Relaxed surfaces of Co7Ir3 (Amm2)

Miller indices refer to the conventional cell with roughly a = 3.6 Å, b = 3.6 Å, c = 18.1 Å. A slab's termination, or an adsorbate's site, needn't be the most stable one. Unless it was free, the lattice is the bulk crystal's, which may come from another functional.

A (100) slab (21 Co and 9 Ir atoms, net moment 47 μB), relaxed in r2SCAN with the first 10 atoms held:
30
Lattice="3.6362 0 0 1.8181 9.0999 0 0 0 23.4535" pbc="T T F"
Co 3.636 0.017 10.813
Co 1.818 1.782 10.813
Co 3.636 3.478 10.813
Ir 1.818 5.276 10.813
Co 3.636 7.181 10.813
Co 3.636 1.808 12.64
Co 1.818 3.476 12.64
Co 3.636 5.258 12.64
Ir 1.818 7.189 12.64
Ir 3.636 9.09 12.64
Co 3.636 0.029 7.203
Ir 1.818 5.227 7.197
Co 3.636 7.146 7.164
Co 1.818 1.806 7.278
Co 3.636 3.478 7.273
Ir 1.818 7.167 8.941
Co 3.636 1.796 9.015
Co 1.818 3.492 9.007
Co 3.636 5.268 8.957
Ir 3.636 9.075 8.968
Co 3.636 3.5 14.446
Co 1.818 1.764 14.45
Ir 1.818 5.3 14.492
Co 3.636 7.225 14.545
Co 1.818 9.079 14.513
Co 3.636 1.799 16.169
Co 1.818 3.463 16.183
Ir 1.818 0.027 16.266
Co 3.636 5.3 16.255
Ir 1.818 7.203 16.283

A (111) slab (35 Co and 15 Ir atoms, net moment 78.4 μB), relaxed in r2SCAN with the first 18 atoms held:
50
Lattice="5.1546 0 0 -1.2826 9.1907 0 0 0 26.5442" pbc="T T F"
Co 1.258 0.861 11.239
Co 3.836 0.887 11.243
Ir 1.258 4.32 11.729
Co 3.836 4.303 11.726
Co 1.258 8.123 12.267
Ir 3.836 8.097 12.264
Co -0.036 2.358 12.752
Co 2.541 2.36 12.753
Ir -0.036 6.034 13.273
Co 2.541 6.026 13.272
Co 1.246 0.526 13.794
Co 3.823 0.5 13.791
Co 1.246 3.941 14.278
Ir 3.823 3.959 14.281
Ir 1.246 7.735 14.815
Co 3.823 7.762 14.819
Co -0.049 1.999 15.305
Co 2.529 1.997 15.304
Ir 3.844 8.826 7.258
Co 1.294 8.851 7.282
Co -0.003 2.96 7.847
Co 2.53 2.994 7.926
Ir 0.015 6.783 8.167
Co 2.586 6.812 8.191
Co 1.252 1.175 8.705
Co 3.861 1.183 8.708
Co 1.263 4.725 9.12
Ir 3.862 4.734 9.061
Ir 1.288 8.433 9.724
Co 3.864 8.424 9.703
Co -0.016 2.745 10.195
Co 2.562 2.731 10.244
Co -0.015 6.375 10.699
Ir 2.567 6.363 10.721
Co -0.047 5.686 15.849
Ir 2.534 5.693 15.823
Co 1.226 0.126 16.311
Co 3.812 0.147 16.339
Ir 1.245 3.626 16.819
Co 3.833 3.642 16.848
Co 1.237 7.339 17.411
Ir 3.807 7.327 17.487
Co 2.546 1.699 17.832
Co -0.056 1.682 17.86
Ir -0.023 5.292 18.389
Co 2.542 5.251 18.351
Co 0.005 9.071 18.631
Co 2.521 9.087 18.677
Co 1.257 3.224 19.263
Ir 3.809 3.242 19.282

A (015) slab (28 Co and 12 Ir atoms, net moment 63.7 μB), relaxed in r2SCAN with the first 20 atoms held:
40
Lattice="3.6534 0 0 0 12.8626 0 0 0 23.4782" pbc="T T F"
Co 1.827 11.713 9.733
Co 1.827 1.395 9.76
Ir 1.827 9.062 9.811
Co 1.827 3.86 9.867
Ir 1.827 6.432 9.868
Ir 0 0.122 11.031
Co 0 2.679 11.047
Co 0 5.164 11.135
Co 0 10.352 11.091
Co 0 7.698 11.173
Co 1.827 1.42 12.305
Co 1.827 3.965 12.332
Co 1.827 6.43 12.439
Ir 1.827 9.002 12.44
Ir 1.827 11.632 12.383
Ir 0 2.692 13.604
Co 0 5.249 13.62
Co 0 0.06 13.664
Co 0 7.734 13.707
Co 0 10.268 13.746
Ir 1.827 6.472 7.309
Co 1.827 9.015 7.305
Ir 1.827 3.841 7.386
Co 1.827 11.711 7.389
Co 1.827 1.312 7.465
Co 0 7.727 8.437
Ir 0 10.377 8.376
Co 0 0.124 8.468
Co 0 2.632 8.54
Co 0 5.132 8.551
Co 1.827 4.006 14.931
Co 1.827 6.49 14.916
Co 1.827 8.959 15.025
Ir 1.827 1.384 15.075
Ir 1.827 11.573 15.072
Co 0 7.795 16.027
Co 0 0.056 16.118
Co 0 2.729 16.115
Ir 0 5.265 16.082
Co 0 10.243 16.081

A (001) slab (14 Co and 6 Ir atoms, net moment 30.9 μB), relaxed in r2SCAN with the first 8 atoms held:
20
Lattice="3.6362 0 0 0 3.6534 0 0 0 30.754" pbc="T T F"
Co 1.818 0 12.558
Ir 0 1.827 12.566
Co 0 0 14.494
Ir 1.818 1.827 14.467
Co 1.818 0 16.26
Co 0 1.827 16.286
Co 0 0 17.956
Co 1.818 1.827 17.954
Co 0 0 7.206
Co 1.818 1.827 7.215
Co 1.818 0 8.844
Co 0 1.827 8.832
Co 1.818 1.827 10.628
Ir 0 0 10.658
Ir 1.818 0 19.747
Co 0 1.827 19.728
Co 0 0 21.681
Ir 1.818 1.827 21.674
Co 1.818 0 23.523
Ir 0 1.827 23.524

A (124) slab (49 Co and 21 Ir atoms, net moment 110.9 μB), relaxed in r2SCAN with the first 28 atoms held:
70
Lattice="8.1616 0 0 2.4608 9.6647 0 0 0 24.8524" pbc="T T F"
Ir 8.146 7.188 10.388
Co 6.511 5.116 10.511
Co 4.875 3.032 10.63
Co 3.24 1.082 10.796
Co 4.065 8.9 11
Co 2.43 6.939 11.163
Ir 8.956 4.85 11.28
Ir 7.321 2.774 11.402
Co 5.685 0.806 11.562
Co 6.511 8.602 11.758
Ir 4.875 6.64 11.92
Co 3.24 4.568 12.043
Co 1.605 2.484 12.162
Co 8.131 0.534 12.329
Co 8.956 8.352 12.533
Co 7.321 6.391 12.696
Ir 5.685 4.302 12.812
Ir 4.05 2.226 12.934
Co 2.415 0.258 13.095
Co 3.24 8.053 13.29
Ir 1.605 6.091 13.453
Co 8.131 4.02 13.576
Co 6.495 1.935 13.695
Co 7.321 9.65 13.862
Co 5.685 7.804 14.065
Co 4.05 5.842 14.228
Ir 2.415 3.753 14.345
Ir 0.779 1.678 14.467
Co 5.755 0.517 7.374
Ir 6.529 8.274 7.427
Co 4.91 6.225 7.534
Co 3.301 4.104 7.676
Co 1.685 2.041 7.929
Co 8.109 0.315 8.099
Ir 7.336 5.93 8.24
Co 8.953 8.019 8.166
Ir 5.709 3.87 8.377
Co 4.067 1.883 8.502
Co 4.908 9.62 8.709
Ir 3.232 7.73 8.803
Co 1.631 5.677 8.902
Co 8.156 3.582 9.02
Co 6.515 1.653 9.274
Co 7.322 9.445 9.469
Co 5.704 7.457 9.628
Ir 4.053 5.408 9.73
Ir 2.403 3.349 9.866
Co 0.775 1.355 10.067
Co 9.775 9.148 10.251
Co 9.771 9.378 14.605
Co 8.146 7.507 14.788
Ir 6.524 5.517 14.985
Co 4.876 3.473 15.116
Co 3.24 1.42 15.249
Co 4.059 9.094 15.394
Co 2.414 7.223 15.579
Co 8.933 5.287 15.834
Ir 7.333 3.209 15.943
Ir 5.685 1.148 16.043
Co 6.455 8.9 16.156
Co 4.851 6.95 16.314
Ir 3.225 4.981 16.492
Co 1.604 2.883 16.606
Co 8.145 0.839 16.693
Co 8.983 8.574 16.747
Co 7.232 6.831 16.933
Co 5.635 4.687 17.165
Ir 4.021 2.687 17.327
Ir 2.375 0.622 17.434
Co 3.196 8.33 17.481

A (124) slab (49 Co and 21 Ir atoms, net moment 110.6 μB), relaxed in r2SCAN with the first 28 atoms held:
70
Lattice="8.1616 0 0 2.4608 9.6647 0 0 0 24.8443" pbc="T T F"
Co 8.972 8.036 10.388
Ir 7.336 5.946 10.505
Ir 5.701 3.871 10.627
Co 4.065 1.903 10.787
Co 2.43 0.033 10.983
Ir 3.255 7.736 11.145
Co 1.62 5.665 11.268
Co 8.146 3.58 11.387
Co 6.511 1.63 11.554
Co 7.336 9.448 11.758
Co 5.701 7.487 11.921
Ir 4.065 5.398 12.037
Ir 2.43 3.323 12.159
Co 0.795 1.354 12.32
Co 9.782 9.15 12.515
Ir 8.146 7.188 12.678
Co 6.511 5.116 12.801
Co 4.875 3.032 12.92
Co 3.24 1.082 13.087
Co 4.065 8.9 13.29
Co 2.43 6.939 13.453
Ir 8.956 4.85 13.57
Ir 7.321 2.774 13.692
Co 5.685 0.806 13.852
Co 6.511 8.602 14.048
Ir 4.875 6.64 14.21
Co 3.24 4.568 14.334
Co 1.605 2.484 14.452
Co 6.524 1.355 7.366
Co 7.371 9.077 7.446
Ir 5.733 6.994 7.51
Ir 4.092 4.941 7.676
Co 2.5 2.974 7.914
Co 0.786 1.132 8.091
Ir 9.795 8.809 8.125
Co 8.142 6.781 8.247
Co 6.501 4.755 8.361
Co 4.881 2.736 8.517
Co 3.26 0.851 8.702
Co 4.117 8.546 8.801
Ir 2.438 6.493 8.902
Ir 8.964 4.419 9.049
Co 7.327 2.48 9.257
Co 5.687 0.581 9.454
Ir 6.503 8.287 9.616
Co 4.875 6.21 9.719
Co 3.23 4.149 9.889
Co 1.624 2.184 10.055
Co 8.14 0.326 10.234
Co 8.122 0.534 14.606
Co 8.956 8.346 14.779
Co 7.332 6.362 14.961
Ir 5.703 4.301 15.113
Ir 4.071 2.231 15.23
Co 2.405 0.261 15.376
Co 3.23 8.021 15.569
Ir 1.595 6.086 15.812
Co 6.481 1.943 16.035
Co 8.089 4.036 15.958
Co 4.843 0.018 16.126
Co 5.683 7.801 16.344
Co 4.042 5.803 16.475
Ir 2.398 3.764 16.599
Ir 0.755 1.711 16.708
Co 9.766 9.368 16.755
Co 8.072 7.562 16.91
Ir 6.457 5.594 17.194
Co 4.817 3.535 17.308
Co 3.2 1.397 17.382
Co 4.008 9.164 17.459

A (013) slab (28 Co and 12 Ir atoms, net moment 62.8 μB), relaxed in r2SCAN with the first 15 atoms held:
40
Lattice="3.6534 0 0 0 10.6094 0 0 0 26.5762" pbc="T T F"
Co 1.827 4.057 10.981
Ir 0 0.148 11.204
Ir 1.827 6.552 11.605
Co 0 2.625 11.839
Ir 1.827 9.117 12.187
Co 0 5.014 12.527
Co 1.827 1.098 12.754
Co 0 7.463 13.178
Co 1.827 3.561 13.398
Co 0 10.059 13.743
Co 1.827 5.927 14.1
Ir 0 2.018 14.323
Ir 1.827 8.421 14.724
Co 0 4.494 14.958
Ir 1.827 0.377 15.306
Co 1.827 10.452 7.39
Co 0 6.256 7.645
Co 1.827 2.196 8.046
Ir 0 8.887 8.106
Ir 1.827 4.65 8.514
Co 0 0.761 8.731
Ir 1.827 7.241 9.014
Co 0 3.137 9.408
Co 1.827 9.784 9.636
Co 0 5.548 10.03
Co 1.827 1.695 10.306
Co 0 8.187 10.608
Co 0 6.882 15.623
Co 1.827 2.953 15.901
Co 0 9.335 16.271
Co 1.827 5.425 16.456
Co 0 1.397 16.892
Co 1.827 7.782 17.237
Ir 0 3.934 17.471
Ir 1.827 10.292 17.885
Co 0 6.421 18.008
Ir 1.827 2.288 18.418
Co 0 8.763 18.566
Co 1.827 4.951 18.804
Co 0 0.701 19.223

A (011) slab (21 Co and 9 Ir atoms, net moment 47.7 μB), relaxed in r2SCAN with the first 12 atoms held:
30
Lattice="3.6534 0 0 0 9.2798 0 0 0 24.6406" pbc="T T F"
Co 1.827 4.836 10.349
Co 0 2.951 10.726
Ir 1.827 1.079 11.1
Co 0 8.601 11.451
Co 1.827 6.939 11.783
Ir 0 5.175 12.135
Ir 1.827 3.299 12.51
Co 0 1.409 12.888
Co 1.827 8.931 13.239
Co 0 7.294 13.566
Co 1.827 5.548 13.915
Co 0 3.663 14.291
Co 0 2.146 7.271
Ir 1.827 0.326 7.598
Co 0 7.884 7.983
Co 1.827 6.218 8.319
Ir 0 4.466 8.593
Ir 1.827 2.594 8.899
Co 0 0.686 9.299
Co 1.827 8.228 9.681
Co 0 6.573 10.036
Ir 1.827 1.802 14.661
Co 0 0.051 14.973
Co 1.827 7.659 15.31
Ir 0 5.854 15.721
Ir 1.827 4.006 16.07
Co 0 2.152 16.396
Co 1.827 0.354 16.707
Co 0 8.018 16.974
Co 1.827 6.333 17.328

A (104) slab (28 Co and 12 Ir atoms, net moment 62.5 μB), relaxed in r2SCAN with the first 15 atoms held:
40
Lattice="3.6362 0 0 1.8181 11.6704 0 0 0 25.4942" pbc="T T F"
Co 1.818 7.362 10.698
Co 1.818 4.821 11
Ir 1.818 2.174 11.218
Ir 3.636 11.209 11.444
Co 3.636 8.663 11.742
Co 3.636 6.198 12.106
Ir 3.636 3.657 12.408
Co 3.636 1.024 12.637
Co 1.818 10.052 12.857
Co 1.818 7.52 13.168
Co 1.818 5.075 13.546
Co 1.818 2.534 13.849
Ir 3.636 11.557 14.066
Ir 3.636 8.922 14.293
Co 3.636 6.375 14.591
Co 3.636 2.998 7.373
Co 3.636 0.363 7.707
Co 1.818 9.605 8.05
Co 1.818 7.162 8.32
Ir 1.818 4.482 8.387
Ir 1.818 1.82 8.565
Co 3.636 10.911 8.899
Co 3.636 8.485 9.243
Ir 3.636 5.965 9.518
Co 3.636 3.384 9.779
Co 3.636 0.672 10.047
Co 1.818 9.791 10.353
Co 3.636 3.929 14.937
Ir 3.636 1.381 15.232
Co 1.818 10.4 15.491
Co 1.818 7.707 15.725
Co 1.818 5.229 16.006
Co 1.818 2.797 16.426
Co 1.818 0.247 16.731
Ir 3.636 9.273 17.002
Ir 3.636 6.601 17.106
Co 3.636 4.099 17.252
Co 3.636 1.61 17.639
Ir 1.818 10.772 17.994
Co 1.818 8.06 18.177

A (015) slab (28 Co and 12 Ir atoms, net moment 61.9 μB), relaxed in r2SCAN with the first 20 atoms held:
40
Lattice="3.6534 0 0 0 12.8626 0 0 0 23.4467" pbc="T T F"
Ir 0 5.262 9.733
Co 0 7.819 9.748
Co 0 2.629 9.792
Co 0 10.303 9.836
Co 0 12.838 9.874
Co 1.827 6.56 11.006
Co 1.827 9.105 11.033
Ir 1.827 1.279 11.142
Ir 1.827 3.909 11.084
Co 1.827 11.57 11.141
Ir 0 7.832 12.305
Co 0 10.389 12.321
Co 0 0.011 12.409
Co 0 2.545 12.447
Co 0 5.199 12.365
Co 1.827 9.129 13.579
Co 1.827 11.675 13.606
Co 1.827 1.277 13.713
Ir 1.827 3.849 13.714
Ir 1.827 6.479 13.657
Ir 0 2.717 7.273
Co 0 5.249 7.312
Co 0 12.851 7.375
Co 0 7.755 7.465
Co 0 10.213 7.496
Ir 1.827 1.339 8.428
Co 1.827 3.989 8.387
Co 1.827 6.535 8.412
Ir 1.827 11.551 8.492
Co 1.827 8.996 8.554
Co 0 0.096 14.901
Co 0 2.578 15.021
Co 0 7.784 14.993
Ir 0 10.424 14.962
Co 0 5.14 15.079
Co 1.827 1.37 15.985
Co 1.827 11.758 15.974
Co 1.827 3.881 16.133
Ir 1.827 9.042 16.142
Ir 1.827 6.447 16.18

A (213) slab (49 Co and 21 Ir atoms, net moment 110.8 μB), relaxed in r2SCAN with the first 26 atoms held:
70
Lattice="8.1385 0 0 3.2646 9.4236 0 0 0 25.1794" pbc="T T F"
Ir 3.28 5.389 10.606
Ir 0.835 1.494 10.809
Co 9.794 7.337 10.927
Ir 7.349 3.542 11.103
Co 8.169 9.187 11.274
Co 5.725 5.618 11.389
Co 3.28 1.68 11.604
Co 4.1 7.551 11.714
Co 1.655 3.762 11.889
Co 10.614 9.374 12.069
Ir 8.169 5.813 12.182
Ir 5.725 1.918 12.385
Co 6.545 7.761 12.503
Ir 4.1 3.966 12.679
Co 1.655 0.187 12.851
Co 2.475 6.043 12.965
Co 8.169 2.105 13.18
Co 8.989 7.975 13.291
Co 6.545 4.186 13.465
Co 4.1 0.374 13.645
Ir 4.92 6.237 13.758
Ir 2.475 2.342 13.961
Co 3.295 8.185 14.079
Ir 8.989 4.39 14.255
Co 6.545 0.611 14.427
Co 7.365 6.467 14.542
Co 3.289 2.595 7.262
Ir 1.639 4.605 7.564
Co 4.121 8.191 7.565
Ir 7.352 0.686 7.78
Ir 5.718 2.729 8.004
Co 8.198 6.547 8.007
Co 4.081 4.727 8.284
Co 6.503 8.297 8.29
Co 1.625 0.852 8.451
Co 2.474 6.706 8.576
Co 8.192 2.912 8.652
Co 9.026 8.584 8.936
Ir 6.524 4.968 8.962
Ir 4.081 1.053 9.118
Co 4.906 6.884 9.364
Ir 2.44 3.112 9.512
Co 3.275 8.766 9.723
Co 8.963 5.171 9.845
Co 6.49 1.288 10.029
Co 7.345 7.125 10.193
Co 4.895 3.323 10.315
Co 5.73 8.958 10.513
Co 4.926 2.559 14.748
Co 5.743 8.387 14.844
Co 3.333 4.604 15.05
Co 0.857 0.796 15.164
Ir 9.837 6.655 15.321
Ir 7.393 2.791 15.54
Co 8.198 8.602 15.643
Co 3.279 1.065 15.994
Ir 5.73 4.844 15.967
Co 4.078 6.851 16.182
Co 1.651 2.977 16.389
Co 10.632 8.788 16.409
Co 5.747 1.192 16.748
Co 8.192 5.039 16.668
Ir 6.592 7.09 16.874
Ir 4.1 3.155 17.07
Co 4.957 9.013 17.051
Ir 2.467 5.163 17.317
Co 8.176 1.347 17.367
Co 9.004 7.278 17.568
Co 6.515 3.266 17.777
Co 7.332 9.254 17.807

A (104) slab (28 Co and 12 Ir atoms, net moment 62.8 μB), relaxed in r2SCAN with the first 15 atoms held:
40
Lattice="3.6362 0 0 1.8181 11.6704 0 0 0 25.4048" pbc="T T F"
Co 1.818 7.109 10.69
Ir 1.818 4.462 10.907
Ir 1.818 1.826 11.134
Co 3.636 10.95 11.432
Co 3.636 8.485 11.796
Ir 3.636 5.944 12.098
Co 3.636 3.312 12.327
Co 3.636 0.669 12.547
Co 1.818 9.808 12.857
Co 1.818 7.362 13.236
Co 1.818 4.821 13.539
Ir 1.818 2.174 13.756
Ir 3.636 11.209 13.983
Co 3.636 8.663 14.281
Co 3.636 6.198 14.644
Co 3.636 2.638 7.402
Co 3.636 0.204 7.751
Co 1.818 9.441 8.029
Ir 1.818 6.703 8.145
Ir 1.818 4.136 8.298
Co 1.818 1.521 8.594
Co 3.636 10.756 8.949
Ir 3.636 8.207 9.166
Co 3.636 5.642 9.491
Co 3.636 3.007 9.709
Co 3.636 0.415 10.048
Co 1.818 9.64 10.41
Ir 3.636 3.664 14.931
Co 3.636 1.013 15.188
Co 1.818 10.051 15.398
Co 1.818 7.509 15.638
Co 1.818 5.073 16.139
Co 1.818 2.523 16.425
Ir 3.636 11.551 16.688
Ir 3.636 8.877 16.879
Co 3.636 6.314 17.061
Co 3.636 3.883 17.354
Ir 3.636 1.376 17.691
Co 1.818 10.288 17.856
Co 1.818 7.649 18.003
